Relaxed structures from a DFT study of N on Si's site at the Frank partial of interstitial type in Si (Fd-3m)

They can include metastable forms and reference structures, such as a clean host or a free molecule. Learned potentials proposed many of the starting structures, and made any amorphous part.

The defect in the dipole's cell (NSi623, net moment 1 μB), relaxed in r2SCAN:
624
Lattice="20.0514 -20.3168 -0.0005 20.2121 20.3168 -0.0013 0 0 15.3992" pbc="T T T"
Si 25.363 -12.382 0.02
Si 18.639 -9.767 0.018
Si 14.108 -9.162 0.005
Si 20.891 -9.014 0.039
Si 14.133 -6.77 0.043
Si 32.306 -3.816 0.028
Si 32.729 -1.522 0.015
Si 25.562 6.777 0.042
Si 18.797 9.027 0.038
Si 25.587 9.17 0.002
Si 21.048 9.769 0.016
Si 14.339 12.398 0.012
Si 16.604 12.998 0.008
Si 25.381 -10.036 0.058
Si 27.668 -9.5 0.102
Si 27.673 -7.111 0.118
Si 20.92 -6.661 0.079
Si 29.944 -6.523 0.126
Si 23.201 -5.97 0.1
Si 16.367 -5.897 0.066
Si 23.245 -3.594 0.139
Si 16.383 -3.517 0.117
Si 11.803 -2.812 0.12
Si 18.66 -2.737 0.127
Si 21.035 2.751 0.128
Si 27.895 2.82 0.122
Si 23.312 3.528 0.117
Si 16.45 3.607 0.139
Si 23.328 5.908 0.065
Si 16.493 5.983 0.099
Si 9.775 6.566 0.131
Si 18.771 6.674 0.078
Si 12.039 7.149 0.119
Si 12.037 9.532 0.102
Si 14.323 10.055 0.054
Si 29.976 -4.113 0.177
Si 25.533 -2.883 0.165
Si 18.712 -0.364 0.192
Si 20.987 0.379 0.191
Si 14.164 2.898 0.167
Si 9.757 4.167 0.176
Si 25.537 -0.465 0.273
Si 14.176 0.476 0.28
Si 11.916 -0.296 0.424
Si 27.806 0.307 0.426
Si 8.29 -1.345 1.469
Si 31.432 1.35 1.482
Si 6.001 -1.139 1.595
Si 33.676 0.852 1.611
Si 19.752 -19.141 1.749
Si 35.479 -1.765 1.722
N 33.719 -1.043 1.659
Si 5.952 1.124 1.654
Si 3.844 1.958 1.738
Si 37.819 1.981 1.732
Si 22.075 18.343 1.728
Si 19.93 19.166 1.747
Si 17.566 -15.997 1.837
Si 6.393 -4.775 1.838
Si 8.511 -3.64 1.839
Si 31.208 3.653 1.844
Si 33.299 4.79 1.841
Si 22.133 16.002 1.832
Si 24.118 -16.059 1.868
Si 19.759 -15.201 1.854
Si 13.072 -13.2 1.871
Si 26.443 -13.247 1.944
Si 19.752 -12.871 1.897
Si 15.256 -12.232 1.888
Si 21.989 -12.14 1.919
Si 15.266 -9.872 1.926
Si 10.806 -9.578 1.892
Si 17.495 -9.019 1.946
Si 10.865 -7.201 1.887
Si 33.343 -4.79 1.893
Si 35.57 -4.119 1.855
Si 6.362 4.743 1.897
Si 28.831 7.203 1.89
Si 22.198 9.029 1.945
Si 28.894 9.579 1.891
Si 24.429 9.88 1.923
Si 17.703 12.166 1.918
Si 24.44 12.239 1.885
Si 19.942 12.881 1.894
Si 13.256 13.215 1.945
Si 26.625 13.214 1.864
Si 19.938 15.212 1.851
Si 28.741 -10.431 2.031
Si 22.011 -9.805 1.961
Si 24.289 -9.175 1.985
Si 31.001 -7.481 2.04
Si 24.314 -6.812 2.021
Si 17.517 -6.656 1.987
Si 26.597 -6.188 2.046
Si 12.978 -6.027 1.971
Si 19.779 -5.882 2.006
Si 12.973 -3.593 2.035
Si 19.813 -3.518 2.048
Si 15.23 -2.732 2.05
Si 24.466 2.745 2.049
Si 19.882 3.532 2.049
Si 26.722 3.602 2.034
Si 19.914 5.896 2.006
Si 26.718 6.035 1.971
Si 13.105 6.211 2.047
Si 22.177 6.667 1.986
Si 15.386 6.829 2.021
Si 8.694 7.503 2.041
Si 15.409 9.193 1.984
Si 17.682 9.827 1.96
Si 10.953 10.453 2.031
Si 26.629 -3.784 2.081
Si 28.909 -3.128 2.129
Si 22.101 -2.787 2.066
Si 22.132 -0.412 2.121
Si 17.572 0.425 2.124
Si 17.595 2.801 2.067
Si 10.79 3.156 2.136
Si 13.068 3.803 2.083
Si 15.306 -0.337 2.177
Si 24.401 0.351 2.171
Si 28.844 -0.702 2.429
Si 10.876 0.716 2.425
Si 32.715 -1.505 3.29
Si 8.823 -0.074 3.331
Si 30.925 0.043 3.317
Si 5.024 -1.932 3.543
Si 34.644 1.844 3.512
Si 2.867 -1.161 3.642
Si 36.731 -1.126 3.611
Si 7.154 1.595 3.574
Si 18.842 18.354 3.621
Si 20.761 -18.338 3.68
Si 32.313 -3.785 3.744
Si 2.844 1.154 3.661
Si 36.823 1.178 3.653
Si 34.491 4.157 3.723
Si 20.834 -15.995 3.775
Si 16.444 -15.257 3.76
Si 23.052 -15.256 3.797
Si 16.413 -12.927 3.807
Si 23.083 -12.94 3.841
Si 18.63 -12.111 3.825
Si 11.952 -10.236 3.819
Si 9.715 -6.546 3.802
Si 5.188 -4.222 3.753
Si 9.736 -4.156 3.787
Si 7.444 3.881 3.818
Si 29.96 4.152 3.787
Si 29.985 6.544 3.8
Si 32.111 7.716 3.799
Si 27.746 10.238 3.817
Si 21.055 12.11 3.823
Si 27.797 12.603 3.794
Si 23.271 12.914 3.806
Si 16.603 13 3.82
Si 23.231 15.236 3.762
Si 16.621 15.329 3.767
Si 18.851 16.016 3.761
Si 25.365 -12.379 3.87
Si 25.384 -10.032 3.908
Si 18.64 -9.766 3.866
Si 14.108 -9.162 3.854
Si 20.891 -9.013 3.888
Si 14.134 -6.769 3.893
Si 20.92 -6.66 3.927
Si 23.201 -5.969 3.948
Si 16.367 -5.897 3.916
Si 23.328 5.908 3.915
Si 16.493 5.983 3.95
Si 18.771 6.673 3.928
Si 25.562 6.777 3.893
Si 18.797 9.026 3.886
Si 25.587 9.17 3.852
Si 21.049 9.769 3.866
Si 14.324 10.053 3.911
Si 14.341 12.394 3.876
Si 27.672 -9.493 3.951
Si 27.68 -7.101 3.968
Si 29.953 -6.507 3.981
Si 29.985 -4.087 4.013
Si 23.245 -3.593 3.988
Si 16.384 -3.516 3.967
Si 25.533 -2.883 4.015
Si 11.803 -2.812 3.97
Si 18.661 -2.736 3.977
Si 18.714 -0.364 4.04
Si 20.991 0.379 4.039
Si 21.035 2.751 3.977
Si 27.892 2.825 3.969
Si 14.164 2.897 4.018
Si 23.312 3.528 3.967
Si 16.45 3.607 3.99
Si 9.757 4.166 4.026
Si 9.775 6.565 3.981
Si 12.039 7.148 3.968
Si 12.037 9.532 3.952
Si 25.531 -0.464 4.122
Si 14.175 0.476 4.13
Si 11.915 -0.296 4.275
Si 27.791 0.315 4.277
Si 8.292 -1.345 5.319
Si 31.421 1.32 5.321
Si 6.004 -1.138 5.444
Si 33.746 -1.124 5.403
Si 5.952 1.124 5.503
Si 33.701 1.132 5.461
Si 19.742 -19.148 5.594
Si 35.851 -1.935 5.593
Si 3.844 1.957 5.586
Si 37.815 1.99 5.59
Si 22.035 18.348 5.557
Si 19.872 19.156 5.562
Si 24.118 -16.06 5.718
Si 17.554 -15.988 5.685
Si 19.751 -15.2 5.701
Si 13.078 -13.231 5.709
Si 19.751 -12.869 5.746
Si 15.254 -12.237 5.735
Si 10.805 -9.577 5.743
Si 10.864 -7.2 5.738
Si 6.393 -4.775 5.688
Si 33.343 -4.688 5.715
Si 35.64 -4.233 5.722
Si 8.511 -3.641 5.689
Si 31.186 3.623 5.681
Si 6.363 4.743 5.747
Si 33.307 4.749 5.672
Si 28.835 7.198 5.737
Si 28.894 9.576 5.74
Si 24.44 12.239 5.735
Si 19.938 12.887 5.74
Si 26.625 13.214 5.715
Si 19.931 15.219 5.694
Si 22.127 16.007 5.676
Si 26.443 -13.247 5.794
Si 21.987 -12.141 5.769
Si 15.265 -9.876 5.773
Si 22.01 -9.805 5.81
Si 24.287 -9.176 5.834
Si 17.494 -9.02 5.795
Si 17.517 -6.657 5.836
Si 12.978 -6.028 5.821
Si 26.719 6.034 5.822
Si 22.178 6.666 5.837
Si 22.199 9.029 5.795
Si 15.41 9.192 5.837
Si 17.68 9.836 5.801
Si 24.43 9.88 5.774
Si 17.698 12.178 5.752
Si 13.255 13.292 5.78
Si 28.744 -10.428 5.879
Si 31.009 -7.474 5.889
Si 24.312 -6.813 5.869
Si 26.593 -6.19 5.896
Si 19.779 -5.882 5.856
Si 26.634 -3.785 5.928
Si 12.973 -3.594 5.885
Si 19.814 -3.518 5.898
Si 22.102 -2.787 5.916
Si 15.23 -2.733 5.9
Si 24.468 2.745 5.899
Si 17.595 2.802 5.918
Si 19.883 3.532 5.899
Si 26.724 3.602 5.887
Si 13.068 3.802 5.933
Si 19.915 5.896 5.856
Si 13.105 6.211 5.897
Si 15.386 6.829 5.872
Si 8.695 7.506 5.89
Si 10.958 10.459 5.879
Si 28.913 -3.127 5.981
Si 22.132 -0.411 5.971
Si 15.307 -0.338 6.027
Si 17.574 0.425 5.974
Si 24.4 0.351 6.024
Si 10.789 3.155 5.987
Si 28.817 -0.697 6.28
Si 10.873 0.714 6.277
Si 8.818 -0.076 7.183
Si 30.869 0.077 7.194
Si 5.009 -1.931 7.383
Si 32.533 -1.59 7.369
Si 7.149 1.594 7.425
Si 34.662 1.93 7.409
Si 20.757 -18.345 7.525
Si 2.848 -1.163 7.476
Si 36.838 -1.134 7.52
Si 2.842 1.152 7.508
Si 36.817 1.175 7.504
Si 18.919 18.355 7.525
Si 20.826 -16.002 7.621
Si 23.044 -15.262 7.645
Si 16.456 -15.227 7.616
Si 5.185 -4.22 7.601
Si 9.735 -4.157 7.639
Si 29.963 4.147 7.634
Si 34.501 4.221 7.603
Si 29.989 6.538 7.648
Si 32.118 7.703 7.64
Si 27.797 12.601 7.645
Si 23.227 15.24 7.608
Si 16.653 15.274 7.646
Si 18.865 16.014 7.621
Si 16.422 -12.905 7.658
Si 23.076 -12.948 7.691
Si 25.356 -12.39 7.719
Si 18.638 -12.1 7.675
Si 11.956 -10.245 7.664
Si 18.644 -9.758 7.717
Si 14.109 -9.165 7.702
Si 20.894 -9.009 7.738
Si 14.134 -6.771 7.742
Si 9.715 -6.548 7.654
Si 32.246 -3.868 7.653
Si 7.442 3.881 7.669
Si 25.564 6.777 7.744
Si 18.795 9.032 7.732
Si 25.587 9.17 7.703
Si 21.047 9.771 7.715
Si 27.748 10.235 7.667
Si 21.052 12.113 7.67
Si 14.335 12.419 7.711
Si 23.267 12.917 7.653
Si 16.617 12.963 7.688
Si 25.372 -10.046 7.757
Si 27.657 -9.515 7.801
Si 27.655 -7.132 7.817
Si 20.922 -6.658 7.777
Si 29.918 -6.548 7.828
Si 23.202 -5.969 7.798
Si 16.367 -5.897 7.765
Si 23.247 -3.593 7.837
Si 16.384 -3.517 7.817
Si 11.803 -2.814 7.82
Si 18.662 -2.737 7.827
Si 21.036 2.752 7.828
Si 27.893 2.819 7.822
Si 23.314 3.528 7.818
Si 16.45 3.608 7.84
Si 23.329 5.908 7.766
Si 16.492 5.985 7.801
Si 9.775 6.566 7.83
Si 18.77 6.678 7.775
Si 12.039 7.149 7.817
Si 12.037 9.533 7.8
Si 14.319 10.071 7.753
Si 29.936 -4.151 7.87
Si 25.535 -2.884 7.865
Si 18.716 -0.364 7.891
Si 20.992 0.38 7.891
Si 14.164 2.898 7.867
Si 9.755 4.167 7.876
Si 25.523 -0.465 7.981
Si 14.176 0.476 7.979
Si 11.916 -0.298 8.124
Si 27.779 0.309 8.134
Si 8.269 -1.347 9.169
Si 31.389 1.345 9.19
Si 5.976 -1.138 9.296
Si 33.672 1.133 9.303
Si 19.751 -19.146 9.449
Si 35.83 -1.945 9.435
Si 33.719 -1.127 9.356
Si 5.947 1.124 9.354
Si 3.837 1.952 9.437
Si 37.822 1.991 9.432
Si 22.081 18.348 9.428
Si 19.937 19.161 9.445
Si 17.557 -15.987 9.535
Si 6.389 -4.774 9.537
Si 8.506 -3.64 9.538
Si 31.182 3.643 9.543
Si 33.298 4.777 9.54
Si 19.942 15.215 9.549
Si 22.136 16.006 9.531
Si 24.111 -16.063 9.568
Si 19.754 -15.202 9.553
Si 26.439 -13.251 9.643
Si 13.072 -13.212 9.569
Si 19.751 -12.87 9.596
Si 15.254 -12.23 9.588
Si 21.986 -12.142 9.619
Si 15.265 -9.871 9.625
Si 10.812 -9.59 9.593
Si 17.496 -9.018 9.645
Si 10.867 -7.209 9.588
Si 33.332 -4.724 9.587
Si 35.628 -4.244 9.563
Si 6.357 4.739 9.596
Si 28.841 7.193 9.588
Si 22.197 9.031 9.644
Si 28.897 9.571 9.591
Si 24.428 9.883 9.623
Si 17.707 12.157 9.617
Si 24.436 12.242 9.585
Si 19.942 12.883 9.594
Si 26.622 13.214 9.564
Si 13.251 13.267 9.641
Si 28.738 -10.436 9.729
Si 22.008 -9.807 9.66
Si 24.284 -9.18 9.684
Si 31 -7.487 9.736
Si 24.308 -6.816 9.72
Si 17.517 -6.655 9.687
Si 26.588 -6.198 9.745
Si 12.979 -6.031 9.671
Si 19.781 -5.881 9.706
Si 12.973 -3.596 9.735
Si 19.815 -3.517 9.748
Si 15.23 -2.734 9.749
Si 19.882 3.535 9.748
Si 26.726 3.599 9.738
Si 19.913 5.902 9.706
Si 26.722 6.032 9.673
Si 13.105 6.213 9.746
Si 22.177 6.669 9.686
Si 15.383 6.838 9.721
Si 8.691 7.5 9.74
Si 15.406 9.206 9.684
Si 17.684 9.823 9.659
Si 10.953 10.45 9.729
Si 26.626 -3.791 9.781
Si 28.905 -3.148 9.834
Si 22.104 -2.786 9.767
Si 22.131 -0.411 9.826
Si 17.573 0.424 9.823
Si 24.469 2.744 9.751
Si 17.596 2.801 9.767
Si 10.789 3.155 9.835
Si 13.068 3.803 9.782
Si 15.307 -0.338 9.876
Si 24.399 0.351 9.882
Si 28.823 -0.714 10.131
Si 10.873 0.714 10.122
Si 8.818 -0.076 11.026
Si 30.87 0.073 11.059
Si 34.658 1.931 11.242
Si 5.007 -1.931 11.253
Si 32.532 -1.588 11.334
Si 36.841 -1.134 11.347
Si 36.814 1.176 11.338
Si 7.151 1.594 11.273
Si 20.758 -18.346 11.383
Si 2.845 -1.163 11.362
Si 2.842 1.151 11.366
Si 18.922 18.356 11.375
Si 20.825 -16.002 11.476
Si 23.043 -15.263 11.497
Si 16.456 -15.227 11.466
Si 16.421 -12.905 11.509
Si 23.075 -12.948 11.541
Si 18.637 -12.1 11.525
Si 11.957 -10.247 11.524
Si 9.715 -6.548 11.5
Si 5.186 -4.22 11.455
Si 9.735 -4.157 11.485
Si 32.248 -3.874 11.518
Si 7.443 3.881 11.517
Si 29.963 4.152 11.495
Si 34.502 4.221 11.457
Si 29.988 6.541 11.509
Si 32.12 7.701 11.507
Si 27.749 10.234 11.516
Si 21.052 12.113 11.526
Si 27.797 12.6 11.493
Si 23.267 12.917 11.508
Si 16.615 12.964 11.54
Si 23.228 15.24 11.465
Si 16.651 15.275 11.487
Si 18.865 16.014 11.469
Si 25.355 -12.391 11.569
Si 25.371 -10.047 11.607
Si 18.644 -9.758 11.567
Si 14.109 -9.165 11.556
Si 20.894 -9.009 11.588
Si 14.134 -6.772 11.594
Si 20.922 -6.658 11.628
Si 23.202 -5.969 11.649
Si 16.367 -5.898 11.616
Si 23.329 5.909 11.615
Si 16.492 5.985 11.647
Si 18.77 6.678 11.63
Si 25.564 6.777 11.593
Si 18.795 9.032 11.592
Si 25.587 9.17 11.551
Si 21.047 9.771 11.567
Si 14.318 10.073 11.611
Si 14.333 12.422 11.575
Si 27.656 -9.517 11.651
Si 27.653 -7.135 11.667
Si 29.917 -6.555 11.677
Si 29.938 -4.161 11.721
Si 23.247 -3.593 11.69
Si 16.384 -3.517 11.667
Si 25.535 -2.884 11.718
Si 11.803 -2.813 11.668
Si 18.662 -2.737 11.677
Si 18.713 -0.365 11.741
Si 20.987 0.38 11.742
Si 21.035 2.752 11.677
Si 27.898 2.815 11.673
Si 14.164 2.898 11.716
Si 23.313 3.529 11.667
Si 16.45 3.608 11.688
Si 9.756 4.166 11.725
Si 9.775 6.565 11.681
Si 12.039 7.149 11.668
Si 12.037 9.533 11.651
Si 25.534 -0.466 11.837
Si 14.175 0.477 11.828
Si 11.915 -0.296 11.972
Si 27.805 0.298 11.992
Si 8.293 -1.345 13.017
Si 6.004 -1.138 13.145
Si 33.691 1.137 13.149
Si 31.405 1.328 13.062
Si 5.952 1.124 13.205
Si 19.741 -19.148 13.304
Si 35.856 -1.937 13.273
Si 33.749 -1.117 13.306
Si 3.844 1.956 13.288
Si 37.814 1.994 13.269
Si 22.033 18.35 13.302
Si 19.87 19.157 13.333
Si 24.118 -16.06 13.417
Si 17.552 -15.987 13.387
Si 19.75 -15.2 13.405
Si 13.081 -13.234 13.432
Si 19.75 -12.869 13.447
Si 15.255 -12.237 13.441
Si 10.806 -9.578 13.442
Si 10.864 -7.201 13.436
Si 6.393 -4.775 13.387
Si 35.639 -4.234 13.406
Si 8.511 -3.641 13.388
Si 31.186 3.63 13.4
Si 6.362 4.742 13.446
Si 33.31 4.745 13.408
Si 28.836 7.197 13.442
Si 28.895 9.575 13.443
Si 24.44 12.239 13.434
Si 19.938 12.887 13.448
Si 26.626 13.213 13.413
Si 19.933 15.219 13.403
Si 22.128 16.008 13.386
Si 26.443 -13.248 13.493
Si 21.986 -12.141 13.469
Si 15.265 -9.876 13.478
Si 22.009 -9.806 13.51
Si 24.286 -9.178 13.535
Si 17.495 -9.021 13.496
Si 17.517 -6.657 13.537
Si 12.978 -6.028 13.521
Si 33.341 -4.688 13.46
Si 26.72 6.033 13.522
Si 22.178 6.667 13.536
Si 22.198 9.029 13.494
Si 15.409 9.194 13.531
Si 17.68 9.837 13.516
Si 24.429 9.881 13.473
Si 17.698 12.179 13.481
Si 13.25 13.292 13.505
Si 28.742 -10.431 13.58
Si 31.005 -7.48 13.587
Si 24.31 -6.814 13.571
Si 26.592 -6.195 13.596
Si 19.779 -5.882 13.556
Si 26.631 -3.789 13.633
Si 12.972 -3.593 13.584
Si 19.813 -3.518 13.598
Si 22.101 -2.787 13.616
Si 15.229 -2.733 13.599
Si 24.468 2.744 13.599
Si 17.594 2.802 13.616
Si 19.881 3.532 13.598
Si 26.725 3.599 13.585
Si 13.068 3.803 13.632
Si 19.914 5.897 13.556
Si 13.105 6.212 13.596
Si 15.386 6.83 13.569
Si 8.694 7.504 13.591
Si 10.957 10.455 13.58
Si 28.916 -3.153 13.683
Si 22.128 -0.411 13.674
Si 15.306 -0.337 13.726
Si 17.571 0.425 13.673
Si 24.395 0.351 13.727
Si 10.79 3.156 13.685
Si 28.872 -0.73 13.997
Si 10.876 0.716 13.974
Si 8.823 -0.075 14.879
Si 30.945 0.048 14.953
Si 5.025 -1.933 15.09
Si 7.154 1.595 15.124
Si 34.635 1.833 15.145
Si 20.761 -18.338 15.227
Si 2.869 -1.161 15.195
Si 36.733 -1.12 15.248
Si 2.845 1.154 15.212
Si 36.824 1.182 15.185
Si 20.833 -15.996 15.322
Si 16.44 -15.262 15.325
Si 23.051 -15.257 15.345
Si 5.188 -4.222 15.303
Si 9.736 -4.156 15.337
Si 34.485 4.147 15.34
Si 29.961 4.151 15.344
Si 32.111 7.714 15.347
Si 27.797 12.603 15.343
Si 23.23 15.237 15.312
Si 18.855 16.014 15.328
Si 18.839 18.354 15.281
Si 16.411 -12.93 15.36
Si 23.081 -12.942 15.391
Si 18.629 -12.113 15.376
Si 11.952 -10.237 15.367
Si 9.715 -6.546 15.351
Si 7.444 3.881 15.368
Si 29.985 6.542 15.36
Si 27.746 10.238 15.366
Si 21.055 12.11 15.373
Si 23.27 12.914 15.355
Si 16.627 15.325 15.362
